Relaxed structures: Pbcn Mo2C(101) on R-3m BaSiF6(11-20)

2 cells of Mo2C(101) on 3 of BaSiF6(11-20), with [10-1] along [0001]; the film is strained by +2.1% and −1.3% in the plane and −0.4% along its normal. The learned potential PET-MAD placed the film on the substrate, for up to three pairs of terminations. DFT then relaxed up to 6 Å on each side of the interface, with the rest of the substrate held and the rest of the film rigid, and the same atoms of each slab alone.

The interface (18 Ba, 28 C, 108 F, 56 Mo and 18 Si atoms), relaxed in r2SCAN+rVV10:
228
Lattice="3.3983 6.0493 0 -10.7686 6.0493 0 0 0 48" pbc="T T F"
F -9.46 5.421 7.343
F -4.737 5.421 7.343
F -0.015 5.421 7.343
F -7.36 6.674 7.338
F -2.638 6.674 7.338
F 2.085 6.674 7.338
F -7.617 4.521 8.495
F -2.895 4.521 8.495
F 1.827 4.521 8.495
Si -8.406 6.047 8.47
Si -3.684 6.047 8.47
Si 1.039 6.047 8.47
F -9.195 7.573 8.498
F -4.472 7.573 8.498
F 0.25 7.573 8.498
Ba -5.382 3.023 8.619
Ba -0.66 3.023 8.619
Ba -6.706 9.073 8.619
F -9.451 5.48 9.71
F -4.729 5.48 9.71
F -0.006 5.48 9.71
F -7.353 6.616 9.704
F -2.631 6.616 9.704
F 2.092 6.616 9.704
F -4.106 2.49 10.965
F 0.616 2.49 10.965
F -1.941 3.558 10.965
F -5.43 8.54 10.965
F -7.987 9.608 10.965
F -3.265 9.608 10.965
Ba 0.001 -0.001 12.106
F -3.724 4.563 12.15
F 0.998 4.563 12.15
Ba -6.045 6.048 12.106
Ba -1.323 6.049 12.106
F -5.048 10.612 12.15
F -2.32 1.486 12.151
Si -3.023 3.024 12.161
Si 1.7 3.024 12.161
F -8.366 7.536 12.151
F -3.644 7.536 12.151
Si -4.347 9.074 12.161
F -4.11 2.489 13.34
F 0.612 2.489 13.34
F -1.936 3.56 13.34
F -5.434 8.538 13.34
F -7.982 9.61 13.34
F -3.26 9.61 13.34
F -9.495 5.514 14.53
F -4.772 5.514 14.53
F -0.05 5.514 14.53
F -7.32 6.585 14.53
F -2.598 6.585 14.53
F 2.124 6.585 14.53
Ba -5.384 3.025 15.718
Ba -0.662 3.025 15.718
F -7.701 4.506 15.718
F -2.979 4.506 15.718
F 1.743 4.506 15.718
Si -8.407 6.049 15.718
Si -3.685 6.049 15.718
Si 1.037 6.049 15.718
F -9.113 7.592 15.718
F -4.391 7.592 15.718
F 0.331 7.592 15.718
Ba -6.708 9.074 15.718
F -9.495 5.514 16.905
F -4.772 5.514 16.905
F -0.05 5.514 16.905
F -7.32 6.585 16.905
F -2.598 6.585 16.905
F 2.124 6.585 16.905
F -4.11 2.489 18.096
F 0.612 2.489 18.096
F -1.936 3.56 18.096
F -5.434 8.538 18.096
F -7.982 9.61 18.096
F -3.26 9.61 18.096
Ba 0 0 19.283
F -2.317 1.482 19.283
Si -3.023 3.025 19.283
Si 1.699 3.025 19.283
F -3.729 4.568 19.283
F 0.993 4.568 19.283
Ba -6.046 6.049 19.283
Ba -1.324 6.049 19.283
F -8.363 7.531 19.283
F -3.641 7.531 19.283
Si -4.347 9.074 19.283
F -5.053 10.617 19.283
F -4.11 2.489 20.471
F 0.612 2.489 20.471
F -1.936 3.56 20.471
F -5.434 8.538 20.471
F -7.982 9.61 20.471
F -3.26 9.61 20.471
F -9.495 5.514 21.661
F -4.772 5.514 21.661
F -0.05 5.514 21.661
F -7.32 6.585 21.661
F -2.598 6.585 21.661
F 2.124 6.585 21.661
Ba -5.409 3.048 22.838
Si -8.422 6.078 22.848
Si -3.696 6.074 22.847
Si 1.022 6.067 22.848
F -9.127 7.611 22.814
F -4.402 7.616 22.804
F 0.336 7.605 22.788
Ba -6.707 9.095 22.843
Ba -0.682 3.042 22.862
F -7.71 4.544 22.885
F -2.993 4.534 22.892
F 1.731 4.524 22.886
F -9.531 5.554 24.027
F -4.829 5.586 24.003
F -0.076 5.552 24.027
F -7.35 6.647 24.04
F -2.635 6.612 24.047
F 2.104 6.606 24.038
F -4.047 2.44 25.006
F 0.624 2.335 25.217
F -5.247 8.731 25.215
F -1.897 3.485 25.326
F -6.505 3.744 25.333
F -8.034 9.529 25.303
Si -3.16 2.952 26.324
F -3.803 4.542 26.278
F -2.431 1.399 26.443
F 0.81 4.425 26.389
F -8.364 4.76 26.439
Ba -5.959 6.286 26.377
Ba -7.431 11.962 26.395
Si 1.602 2.931 26.456
F -3.507 7.731 26.533
Si -4.221 9.279 26.491
Ba -1.408 5.983 26.554
F -8.392 7.482 26.55
F -0.979 8.486 27.322
F 0.423 2.294 27.553
F -5.364 8.731 27.561
F -2.264 3.465 27.655
F -6.572 3.846 27.698
F -8.231 9.614 27.681
C -6.137 6.694 29.593
C -0.694 3.805 29.747
Mo 0.097 1.918 29.8
Mo -5.441 4.779 29.771
Mo -2.694 3.14 29.911
C -0.299 7.451 29.879
C -5.714 10.489 29.927
Mo -8.138 6.18 29.953
Mo -6.532 8.682 30.282
Mo -1.162 5.712 30.362
Mo -4.19 7.128 30.41
Mo 1.253 4.193 30.491
Mo 1.193 6.761 31.334
Mo -4.239 9.752 31.346
Mo -1.544 8.317 31.357
Mo -6.951 11.326 31.387
C -7.901 9.515 31.645
C -0.199 1.263 31.679
C -5.62 4.283 31.672
C -2.582 6.545 31.652
Mo -0.901 3.276 31.944
Mo -3.541 4.7 31.922
Mo -6.26 6.308 31.906
Mo -8.901 7.717 31.913
Mo 1.535 4.394 33.1
Mo -1.16 5.934 33.132
Mo -3.857 7.413 33.111
Mo -6.549 8.935 33.131
C -2.167 4.139 33.439
C 0.908 6.393 33.368
C -7.543 7.132 33.429
C -4.476 9.406 33.383
Mo -0.471 0.87 33.706
Mo -3.192 2.335 33.698
Mo -5.85 3.884 33.703
Mo -8.57 5.344 33.723
Mo -0.74 3.467 34.859
Mo -3.422 5.004 34.871
Mo -6.125 6.492 34.859
Mo -8.806 8.029 34.871
C -4.43 3.204 35.153
C 1.288 3.977 35.156
C -9.815 6.229 35.153
C -4.096 7.002 35.156
Mo 0.663 5.969 35.449
Mo -2.033 7.451 35.431
Mo -4.721 8.994 35.449
Mo -7.417 10.476 35.431
Mo -0.336 1.061 36.594
Mo -3.032 2.622 36.609
Mo -5.72 4.086 36.594
Mo -8.416 5.647 36.609
C -0.974 3.045 36.91
C -6.358 6.069 36.91
C -0.623 6.852 36.864
C -6.007 9.877 36.864
Mo 1.054 3.546 37.184
Mo -1.626 5.058 37.159
Mo -4.33 6.57 37.184
Mo -7.01 8.083 37.159
Mo 0.755 6.206 38.359
Mo -1.818 7.711 38.391
Mo -4.629 9.231 38.359
Mo -7.203 10.736 38.391
C -0.565 0.644 38.624
C -5.949 3.669 38.624
C -2.876 5.938 38.646
C -8.26 8.963 38.646
Mo -3.885 4.156 38.863
Mo -9.269 7.181 38.863
Mo -1.145 2.664 38.962
Mo -6.53 5.688 38.962
Mo 1.128 3.958 39.856
Mo -4.256 6.983 39.856
Mo -1.417 5.185 39.966
Mo -6.801 8.209 39.966
C -2.541 3.508 40.346
C -7.926 6.533 40.346
Mo -0.154 7.836 40.422
Mo -5.538 10.861 40.422
Mo 2.489 6.159 40.5
Mo -2.895 9.184 40.5
C 0.468 5.826 40.638
C -4.916 8.851 40.638

The strained slab of Pbcn Mo2C(101) alone (28 C and 56 Mo atoms), relaxed in r2SCAN+rVV10:
84
Lattice="3.3983 6.0493 0 -10.7686 6.0493 0 0 0 24" pbc="T T F"
C -0.844 3.72 6.451
C -6.229 6.745 6.451
Mo -0.022 1.845 6.65
Mo -5.407 4.87 6.65
Mo -2.833 3.14 6.784
Mo -8.217 6.164 6.784
C -0.425 7.448 6.755
C -5.81 10.473 6.755
Mo -1.267 5.662 7.146
Mo -6.651 8.686 7.146
Mo 1.092 4.141 7.294
Mo -4.292 7.166 7.294
Mo 1.061 6.724 8.193
Mo -1.665 8.284 8.224
Mo -4.324 9.748 8.193
Mo -7.049 11.309 8.224
C -0.327 1.244 8.512
C -5.711 4.269 8.512
C -2.667 6.497 8.477
C -8.051 9.521 8.477
Mo -0.995 3.272 8.753
Mo -3.626 4.675 8.77
Mo -6.38 6.296 8.753
Mo -9.01 7.699 8.77
Mo 1.439 4.373 9.957
Mo -1.267 5.909 9.962
Mo -3.946 7.398 9.957
Mo -6.651 8.933 9.962
C 0.809 6.368 10.222
C -4.576 9.393 10.222
C -2.259 4.106 10.281
C -7.643 7.13 10.281
Mo -0.569 0.857 10.545
Mo -5.953 3.881 10.545
Mo -3.287 2.308 10.56
Mo -8.671 5.333 10.56
Mo -0.839 3.453 11.704
Mo -3.52 4.99 11.716
Mo -6.224 6.477 11.704
Mo -8.905 8.015 11.716
C -4.529 3.19 11.998
C 1.189 3.963 12.001
C -9.914 6.214 11.998
C -4.195 6.988 12.001
Mo 0.565 5.955 12.294
Mo -2.132 7.437 12.276
Mo -4.82 8.98 12.294
Mo -7.516 10.461 12.276
Mo -0.435 1.047 13.44
Mo -5.819 4.072 13.44
Mo -3.131 2.608 13.454
Mo -8.515 5.633 13.454
C -0.722 6.838 13.709
C -6.106 9.862 13.709
C -1.073 3.03 13.756
C -6.457 6.055 13.756
Mo 0.955 3.531 14.029
Mo -1.725 5.044 14.004
Mo -4.429 6.556 14.029
Mo -7.109 8.069 14.004
Mo 0.656 6.192 15.204
Mo -1.917 7.696 15.236
Mo -4.728 9.217 15.204
Mo -7.302 10.721 15.236
C -0.664 0.63 15.47
C -6.048 3.655 15.47
C -2.975 5.924 15.491
C -8.359 8.948 15.491
Mo -3.984 4.142 15.708
Mo -9.368 7.167 15.708
Mo -1.244 2.649 15.807
Mo -6.628 5.674 15.807
Mo 1.03 3.944 16.701
Mo -4.355 6.968 16.701
Mo -1.516 5.17 16.811
Mo -6.9 8.195 16.811
C -2.64 3.494 17.191
C -8.024 6.519 17.191
Mo 2.39 6.145 17.345
Mo -0.253 7.822 17.267
Mo -2.994 9.169 17.345
Mo -5.637 10.846 17.267
C 0.369 5.812 17.483
C -5.015 8.836 17.483

The interface (18 Ba, 28 C, 108 F, 56 Mo and 18 Si atoms), relaxed in r2SCAN+rVV10:
228
Lattice="3.3983 6.0493 0 -10.7686 6.0493 0 0 0 48" pbc="T T F"
F -9.46 5.421 7.239
F -4.737 5.421 7.239
F -0.015 5.421 7.239
F -7.36 6.674 7.235
F -2.638 6.674 7.235
F 2.085 6.674 7.235
F -7.617 4.521 8.392
F -2.895 4.521 8.392
F 1.827 4.521 8.392
Si -8.406 6.047 8.367
Si -3.684 6.047 8.367
Si 1.039 6.047 8.367
F -9.195 7.573 8.395
F -4.472 7.573 8.395
F 0.25 7.573 8.395
Ba -5.382 3.023 8.516
Ba -0.66 3.023 8.516
Ba -6.706 9.073 8.516
F -9.451 5.48 9.607
F -4.729 5.48 9.607
F -0.006 5.48 9.607
F -7.353 6.616 9.601
F -2.631 6.616 9.601
F 2.092 6.616 9.601
F -4.106 2.49 10.862
F 0.616 2.49 10.862
F -1.941 3.558 10.862
F -5.43 8.54 10.862
F -7.987 9.608 10.862
F -3.265 9.608 10.862
Ba 0.001 -0.001 12.002
F -2.32 1.486 12.048
F -3.724 4.563 12.047
F 0.998 4.563 12.047
Ba -6.045 6.048 12.002
Ba -1.323 6.049 12.002
F -8.366 7.536 12.048
F -3.644 7.536 12.048
F -5.048 10.612 12.047
Si -3.023 3.024 12.058
Si 1.7 3.024 12.058
Si -4.347 9.074 12.058
F -4.11 2.489 13.237
F 0.612 2.489 13.237
F -1.936 3.56 13.237
F -5.434 8.538 13.237
F -7.982 9.61 13.237
F -3.26 9.61 13.237
F -9.495 5.514 14.427
F -4.772 5.514 14.427
F -0.05 5.514 14.427
F -7.32 6.585 14.427
F -2.598 6.585 14.427
F 2.124 6.585 14.427
Ba -5.384 3.025 15.615
Ba -0.662 3.025 15.615
F -7.701 4.506 15.615
F -2.979 4.506 15.615
F 1.743 4.506 15.615
Si -8.407 6.049 15.615
Si -3.685 6.049 15.615
Si 1.037 6.049 15.615
F -9.113 7.592 15.615
F -4.391 7.592 15.615
F 0.331 7.592 15.615
Ba -6.708 9.074 15.615
F -9.495 5.514 16.802
F -4.772 5.514 16.802
F -0.05 5.514 16.802
F -7.32 6.585 16.802
F -2.598 6.585 16.802
F 2.124 6.585 16.802
F -4.11 2.489 17.993
F 0.612 2.489 17.993
F -1.936 3.56 17.993
F -5.434 8.538 17.993
F -7.982 9.61 17.993
F -3.26 9.61 17.993
Ba 0 0 19.18
F -2.317 1.482 19.18
Si -3.023 3.025 19.18
Si 1.699 3.025 19.18
F -3.729 4.568 19.18
F 0.993 4.568 19.18
Ba -6.046 6.049 19.18
Ba -1.324 6.049 19.18
F -8.363 7.531 19.18
F -3.641 7.531 19.18
Si -4.347 9.074 19.18
F -5.053 10.617 19.18
F -4.11 2.489 20.368
F 0.612 2.489 20.368
F -1.936 3.56 20.368
F -5.434 8.538 20.368
F -7.982 9.61 20.368
F -3.26 9.61 20.368
F -9.495 5.514 21.558
F -4.772 5.514 21.558
F -0.05 5.514 21.558
F -7.32 6.585 21.558
F -2.598 6.585 21.558
F 2.124 6.585 21.558
Ba -0.627 3.023 22.679
Ba -5.416 3.05 22.73
F -7.713 4.508 22.749
Si -3.696 6.067 22.749
Si 1.027 6.066 22.75
F -9.113 7.589 22.731
F -4.391 7.615 22.715
F 0.333 7.606 22.724
F -3.002 4.529 22.767
F 1.743 4.524 22.758
Si -8.41 6.049 22.753
Ba -6.698 9.061 22.772
F -9.511 5.514 23.929
F -0.058 5.542 23.933
F -4.811 5.558 23.912
F -2.625 6.615 23.938
F 2.118 6.606 23.93
F -7.349 6.585 23.953
F -1.867 3.442 24.91
F -4.105 2.516 25.03
F 0.646 2.278 25.19
F -5.462 8.517 25.22
F -8.036 9.538 25.19
F -3.36 9.684 25.189
F -3.556 4.682 25.974
Si -2.959 3.102 26.095
F -2.363 1.527 26.314
Si 1.648 2.943 26.348
F 0.821 4.414 26.312
Ba 3.274 5.965 26.362
Ba -1.328 6.225 26.421
F -3.629 7.595 26.371
Si -4.404 9.109 26.405
F -5.193 10.613 26.43
Ba -5.948 5.99 26.47
F -8.265 7.494 26.499
F -1.813 3.667 27.221
F -4.04 2.858 27.38
F -8.107 9.648 27.549
F -3.354 9.693 27.547
F 0.652 2.305 27.572
F -5.459 8.463 27.589
Mo -2.997 4.112 29.109
Mo -8.725 7.187 29.151
C -6.898 6.347 29.844
C -0.968 7.064 29.789
Mo -2.94 6.488 29.93
C -1.381 3.284 30.038
Mo -5.735 8.087 30.001
Mo -8.376 9.622 29.973
C -6.385 10.063 29.959
Mo -0.363 5.111 30.145
Mo -10.276 5.981 30.532
Mo -2.468 1.564 30.584
Mo -4.885 2.9 30.609
Mo -7.857 4.65 30.552
Mo -5.397 5.804 31.425
Mo 0.06 2.689 31.473
Mo -2.668 4.201 31.642
Mo -7.944 7.253 31.628
C -0.925 0.876 31.849
C -6.312 3.941 31.823
C -3.311 6.221 31.901
C -8.665 9.257 31.93
Mo 1.356 5.176 32.135
Mo -4.019 8.212 32.081
Mo -1.228 6.722 32.186
Mo -6.608 9.705 32.178
Mo -2.194 1.769 33.334
Mo -4.927 3.293 33.318
Mo -7.572 4.808 33.318
Mo -10.319 6.316 33.339
C 0.167 6.033 33.646
C -8.284 6.79 33.646
C -5.177 9.061 33.634
C -2.897 3.767 33.671
Mo -0.821 4.217 33.941
Mo -3.506 5.785 33.918
Mo -6.192 7.261 33.906
Mo -8.893 8.803 33.934
Mo 1.594 5.432 35.098
Mo -1.113 6.922 35.086
Mo -3.79 8.457 35.098
Mo -6.498 9.947 35.086
C 0.582 3.634 35.38
C -4.803 6.659 35.38
C -1.733 8.92 35.383
C -7.118 11.945 35.383
Mo -0.437 1.842 35.657
Mo -3.105 3.374 35.676
Mo -5.821 4.866 35.657
Mo -8.489 6.398 35.676
Mo -3.369 6.005 36.793
Mo -8.754 9.029 36.793
Mo -0.623 4.508 36.851
Mo -6.007 7.533 36.851
C -1.69 2.74 37.128
C -7.074 5.764 37.128
C -1.345 6.495 37.121
C -6.729 9.519 37.121
Mo 0.702 7 37.396
Mo -1.991 8.493 37.401
Mo -4.682 10.025 37.396
Mo -7.376 11.518 37.401
Mo -0.275 2.154 38.613
Mo -2.987 3.671 38.62
Mo -5.659 5.178 38.613
Mo -8.371 6.696 38.62
C -3.621 5.632 38.929
C 2.145 6.366 38.863
C -9.005 8.656 38.929
C -3.24 9.391 38.863
Mo 1.128 4.557 39.031
Mo -4.256 7.581 39.031
Mo -1.615 6.174 39.14
Mo -6.999 9.199 39.14
Mo -1.601 8.738 40.061
Mo -6.985 11.762 40.061
Mo 0.752 7.129 40.172
Mo -4.633 10.154 40.172
C -0.154 5.337 40.507
C -5.538 8.362 40.507
Mo -1.19 3.609 40.552
Mo -6.574 6.633 40.552
C -3.129 3.08 40.736
C -8.513 6.105 40.736

The strained slab of Pbcn Mo2C(101) alone (28 C and 56 Mo atoms), relaxed in r2SCAN+rVV10:
84
Lattice="3.3983 6.0493 0 -10.7686 6.0493 0 0 0 25.6" pbc="T T F"
Mo -3.171 4.215 6.971
Mo -8.555 7.24 6.971
C -1.066 7.145 7.684
C -6.45 10.169 7.684
C -1.506 3.365 7.8
C -6.89 6.39 7.8
Mo -3.038 6.608 7.798
Mo -8.422 9.632 7.798
Mo -0.465 5.181 7.958
Mo -5.849 8.205 7.958
Mo -2.565 1.659 8.409
Mo -4.978 3.004 8.443
Mo -7.949 4.684 8.409
Mo -10.362 6.028 8.443
Mo -0.098 2.811 9.343
Mo -5.482 5.836 9.343
Mo -2.76 4.286 9.473
Mo -8.145 7.311 9.473
C -1.025 0.967 9.691
C -6.409 3.991 9.691
C -3.402 6.3 9.753
C -8.787 9.324 9.753
Mo 1.259 5.257 9.948
Mo -4.126 8.282 9.948
Mo -1.331 6.784 10.037
Mo -6.715 9.809 10.037
Mo -2.293 1.848 11.176
Mo -5.026 3.365 11.172
Mo -7.677 4.873 11.176
Mo -10.411 6.389 11.172
C -2.992 3.841 11.516
C 0.085 6.103 11.483
C -8.377 6.866 11.516
C -5.3 9.128 11.483
Mo -0.913 4.286 11.768
Mo -3.612 5.849 11.775
Mo -6.297 7.311 11.768
Mo -8.996 8.874 11.775
Mo 1.492 5.499 12.947
Mo -1.215 6.988 12.935
Mo -3.892 8.523 12.947
Mo -6.6 10.013 12.935
C 0.48 3.701 13.229
C -4.905 6.725 13.229
C -1.835 8.986 13.232
C -7.22 12.011 13.232
Mo -0.539 1.908 13.507
Mo -3.207 3.44 13.525
Mo -5.923 4.933 13.507
Mo -8.591 6.465 13.525
Mo -3.471 6.071 14.642
Mo -8.856 9.096 14.642
Mo -0.725 4.574 14.7
Mo -6.109 7.599 14.7
C -1.792 2.806 14.977
C -7.176 5.831 14.977
C -1.446 6.561 14.97
C -6.831 9.586 14.97
Mo 0.6 7.066 15.245
Mo -4.784 10.091 15.245
Mo -2.093 8.56 15.25
Mo -7.478 11.585 15.25
Mo -0.377 2.22 16.462
Mo -3.089 3.738 16.469
Mo -5.761 5.245 16.462
Mo -8.473 6.762 16.469
C 2.043 6.433 16.712
C -3.342 9.457 16.712
C -3.723 5.698 16.778
C -9.107 8.723 16.778
Mo 1.026 4.623 16.88
Mo -4.358 7.648 16.88
Mo -1.717 6.241 16.989
Mo -7.101 9.265 16.989
Mo -1.703 8.804 17.91
Mo -7.087 11.829 17.91
Mo 0.65 7.196 18.021
Mo -4.735 10.221 18.021
Mo -1.292 3.675 18.401
C -0.256 5.404 18.356
Mo -6.676 6.7 18.401
C -5.64 8.428 18.356
C -3.231 3.147 18.585
C -8.615 6.172 18.585

The interface (18 Ba, 28 C, 108 F, 56 Mo and 18 Si atoms), relaxed in r2SCAN+rVV10:
228
Lattice="3.3983 6.0493 0 -10.7686 6.0493 0 0 0 48" pbc="T T F"
F -9.46 5.421 7.123
F -4.737 5.421 7.123
F -0.015 5.421 7.123
F -7.36 6.674 7.119
F -2.638 6.674 7.119
F 2.085 6.674 7.119
F -7.617 4.521 8.275
F -2.895 4.521 8.275
F 1.827 4.521 8.275
Si -8.406 6.047 8.251
Si -3.684 6.047 8.251
Si 1.039 6.047 8.251
F -9.195 7.573 8.279
F -4.472 7.573 8.279
F 0.25 7.573 8.279
Ba -5.382 3.023 8.4
Ba -0.66 3.023 8.4
Ba -6.706 9.073 8.4
F -9.451 5.48 9.491
F -4.729 5.48 9.491
F -0.006 5.48 9.491
F -7.353 6.616 9.485
F -2.631 6.616 9.485
F 2.092 6.616 9.485
F -4.106 2.49 10.746
F 0.616 2.49 10.746
F -1.941 3.558 10.746
F -5.43 8.54 10.746
F -7.987 9.608 10.746
F -3.265 9.608 10.746
Ba 0.001 -0.001 11.886
F -2.32 1.486 11.931
Si -3.023 3.024 11.942
Si 1.7 3.024 11.942
F -3.724 4.563 11.93
F 0.998 4.563 11.93
Ba -6.045 6.048 11.886
Ba -1.323 6.049 11.886
F -8.366 7.536 11.931
F -3.644 7.536 11.931
Si -4.347 9.074 11.942
F -5.048 10.612 11.93
F -4.11 2.489 13.12
F 0.612 2.489 13.12
F -1.936 3.56 13.12
F -5.434 8.538 13.12
F -7.982 9.61 13.12
F -3.26 9.61 13.12
F -9.495 5.514 14.311
F -4.772 5.514 14.311
F -0.05 5.514 14.311
F -7.32 6.585 14.311
F -2.598 6.585 14.311
F 2.124 6.585 14.311
Ba -5.384 3.025 15.498
Ba -0.662 3.025 15.498
F -7.701 4.506 15.498
F -2.979 4.506 15.498
F 1.743 4.506 15.498
Si -8.407 6.049 15.498
Si -3.685 6.049 15.498
Si 1.037 6.049 15.498
F -9.113 7.592 15.498
F -4.391 7.592 15.498
F 0.331 7.592 15.498
Ba -6.708 9.074 15.498
F -9.495 5.514 16.686
F -4.772 5.514 16.686
F -0.05 5.514 16.686
F -7.32 6.585 16.686
F -2.598 6.585 16.686
F 2.124 6.585 16.686
F -4.11 2.489 17.876
F 0.612 2.489 17.876
F -1.936 3.56 17.876
F -5.434 8.538 17.876
F -7.982 9.61 17.876
F -3.26 9.61 17.876
Ba 0 0 19.064
F -2.317 1.482 19.064
Si -3.023 3.025 19.064
Si 1.699 3.025 19.064
F -3.729 4.568 19.064
F 0.993 4.568 19.064
Ba -6.046 6.049 19.064
Ba -1.324 6.049 19.064
F -8.363 7.531 19.064
F -3.641 7.531 19.064
Si -4.347 9.074 19.064
F -5.053 10.617 19.064
F -4.11 2.489 20.251
F 0.612 2.489 20.251
F -1.936 3.56 20.251
F -5.434 8.538 20.251
F -7.982 9.61 20.251
F -3.26 9.61 20.251
F -9.495 5.514 21.442
F -4.772 5.514 21.442
F -0.05 5.514 21.442
F -7.32 6.585 21.442
F -2.598 6.585 21.442
F 2.124 6.585 21.442
Ba -0.657 3.014 22.617
F -7.707 4.496 22.605
F -2.982 4.514 22.624
F 1.743 4.504 22.614
Si -8.404 6.038 22.628
Si -3.684 6.049 22.628
Si 1.035 6.043 22.627
F -9.104 7.579 22.633
F -4.388 7.593 22.633
F 0.331 7.58 22.637
Ba -6.697 9.053 22.628
Ba -5.384 3.032 22.656
F -9.492 5.49 23.812
F -4.772 5.52 23.811
F -0.036 5.507 23.827
F -7.314 6.562 23.806
F -2.605 6.587 23.827
F 2.115 6.572 23.815
F -1.936 3.511 24.898
F 0.573 2.258 24.979
F -8.094 9.499 24.997
F -3.352 9.663 25.015
F -4.112 2.521 25.056
F -5.476 8.553 25.147
F -3.641 4.664 26.107
F -8.312 7.389 26.122
F -2.322 1.485 26.246
Si -2.948 3.085 26.177
Ba 3.249 5.835 26.164
Ba -5.985 6.085 26.233
Si -9.143 8.853 26.16
F -5.154 10.669 26.235
F 0.828 4.292 26.279
Ba -1.338 6.135 26.251
Si -4.366 9.17 26.283
F -3.617 7.641 26.35
F -1.809 3.653 27.237
F 0.601 2.036 27.314
F -4.005 2.7 27.409
F -6.679 3.765 27.36
F -8.121 9.422 27.382
F -5.415 8.648 27.534
C -5.064 6.212 29.149
Mo -4.573 4.277 29.433
C -7.5 11.656 29.365
Mo 0.708 1.392 29.515
C 0.295 3.449 29.468
C -2.134 8.559 29.607
Mo -5.683 8.071 29.835
Mo -8.504 9.951 29.768
Mo -0.393 5.213 29.936
Mo -3.129 6.815 29.851
Mo 1.803 6.408 30.852
Mo -3.588 9.424 30.866
Mo -6.144 10.987 30.866
Mo -0.777 7.896 30.995
C -7.12 9.122 31.027
C -2.17 2.344 31.103
C -7.509 5.367 31.098
C -1.817 6.081 31.201
Mo -5.501 5.864 31.29
Mo -8.192 7.342 31.336
Mo -0.174 2.825 31.411
Mo -2.85 4.288 31.418
Mo -0.369 5.485 32.607
Mo -3.064 7.001 32.622
Mo -5.792 8.56 32.585
Mo -8.376 10.03 32.573
C -9.431 8.239 32.842
C -4.099 5.204 32.861
C 1.685 5.971 32.869
C -3.731 9.021 32.875
Mo -2.314 1.92 33.23
Mo -5.05 3.391 33.183
Mo -7.72 4.972 33.187
Mo -10.417 6.43 33.161
Mo 0.036 3.073 34.328
Mo -5.382 6.098 34.317
Mo -8.042 7.648 34.33
Mo -2.675 4.622 34.361
C -3.668 2.815 34.635
C -0.599 5.076 34.638
C -9.052 5.839 34.635
C -5.983 8.101 34.638
Mo 1.428 5.579 34.931
Mo -1.288 7.071 34.912
Mo -3.956 8.604 34.931
Mo -6.672 10.096 34.912
Mo -2.24 2.178 36.071
Mo -4.91 3.704 36.084
Mo -7.624 5.202 36.071
Mo -10.294 6.729 36.084
C -0.204 2.684 36.341
C -5.588 5.709 36.341
C -2.539 7.955 36.361
C -7.923 10.979 36.361
Mo -0.849 4.662 36.683
Mo -3.522 6.145 36.665
Mo -6.234 7.686 36.683
Mo -8.907 9.169 36.665
Mo 1.542 5.794 37.811
Mo -3.842 8.819 37.811
Mo -1.206 7.391 37.892
Mo -6.59 10.416 37.892
C -2.518 1.771 38.083
C -7.903 4.795 38.083
C -2.118 5.525 38.182
C -7.502 8.549 38.182
Mo -0.437 2.234 38.357
Mo -3.227 3.781 38.446
Mo -5.822 5.258 38.357
Mo -8.611 6.806 38.446
Mo 1.883 3.44 39.447
Mo -3.501 6.465 39.447
Mo -0.574 4.832 39.465
Mo -5.958 7.856 39.465
Mo -2 8.892 39.921
Mo -7.384 11.916 39.921
C -4.353 4.646 40.011
C 1.352 5.401 40.047
Mo 0.822 7.365 40.036
C -9.738 7.671 40.011
C -4.032 8.425 40.047
Mo -4.562 10.39 40.036
Mo -0.521 2.596 40.864
Mo -5.905 5.62 40.864

The strained slab of Pbcn Mo2C(101) alone (28 C and 56 Mo atoms), relaxed in r2SCAN+rVV10:
84
Lattice="3.3983 6.0493 0 -10.7686 6.0493 0 0 0 25.6" pbc="T T F"
C 0.176 3.252 6.975
C -5.208 6.277 6.975
Mo 0.603 1.271 7.243
Mo -4.781 4.295 7.243
C -2.268 8.526 7.212
C -7.652 11.55 7.211
Mo 2.107 3.783 7.553
Mo -0.519 5.035 7.641
Mo -3.278 6.807 7.553
Mo -5.903 8.06 7.641
Mo 1.643 6.339 8.591
Mo -0.916 7.858 8.646
Mo -3.742 9.364 8.591
Mo -6.3 10.883 8.646
C -2.297 2.276 8.828
C -7.681 5.301 8.828
C -1.934 6.033 8.855
C -7.318 9.057 8.855
Mo -0.292 2.763 9.054
Mo -2.964 4.235 9.119
Mo -5.676 5.788 9.054
Mo -8.348 7.26 9.119
Mo -0.539 5.466 10.328
Mo -3.182 6.942 10.321
Mo -5.923 8.491 10.328
Mo -8.566 9.966 10.322
C 1.158 2.128 10.583
C -4.226 5.153 10.583
C 1.522 5.924 10.598
C -3.862 8.948 10.598
Mo -2.473 1.873 10.936
Mo -5.195 3.35 10.905
Mo -7.857 4.898 10.936
Mo -10.579 6.375 10.905
Mo -0.132 3.014 12.049
Mo -5.516 6.039 12.049
Mo -2.812 4.56 12.072
Mo -8.196 7.584 12.072
C -3.819 2.755 12.362
C -0.749 5.016 12.364
C -9.203 5.78 12.362
C -6.133 8.041 12.364
Mo -1.439 7.012 12.639
Mo -6.823 10.037 12.639
Mo 1.277 5.519 12.658
Mo -4.107 8.544 12.658
Mo 0.324 0.62 13.811
Mo -2.391 2.118 13.798
Mo -5.061 3.645 13.811
Mo -7.775 5.143 13.798
C -0.354 2.625 14.068
C 2.695 4.871 14.088
C -5.739 5.649 14.068
C -2.69 7.895 14.088
Mo 1.712 3.06 14.392
Mo -1 4.602 14.41
Mo -3.673 6.085 14.392
Mo -6.384 7.627 14.41
Mo 1.392 5.735 15.538
Mo -3.992 8.759 15.538
Mo -1.356 7.332 15.62
Mo -6.741 10.356 15.62
C -2.669 1.711 15.81
C -8.053 4.736 15.81
C -2.269 5.465 15.909
C -7.653 8.49 15.909
Mo -0.588 2.174 16.084
Mo -5.972 5.199 16.084
Mo -3.378 3.722 16.173
Mo -8.762 6.746 16.173
Mo 1.733 3.381 17.174
Mo -0.724 4.772 17.192
Mo -3.652 6.405 17.174
Mo -6.109 7.797 17.192
Mo 3.234 5.807 17.648
Mo -2.151 8.832 17.648
C -4.504 4.587 17.738
C -9.888 7.611 17.738
C 1.201 5.341 17.774
Mo 0.671 7.306 17.763
C -4.183 8.366 17.774
Mo -4.713 10.33 17.763
Mo -0.672 2.536 18.59
Mo -6.056 5.561 18.59
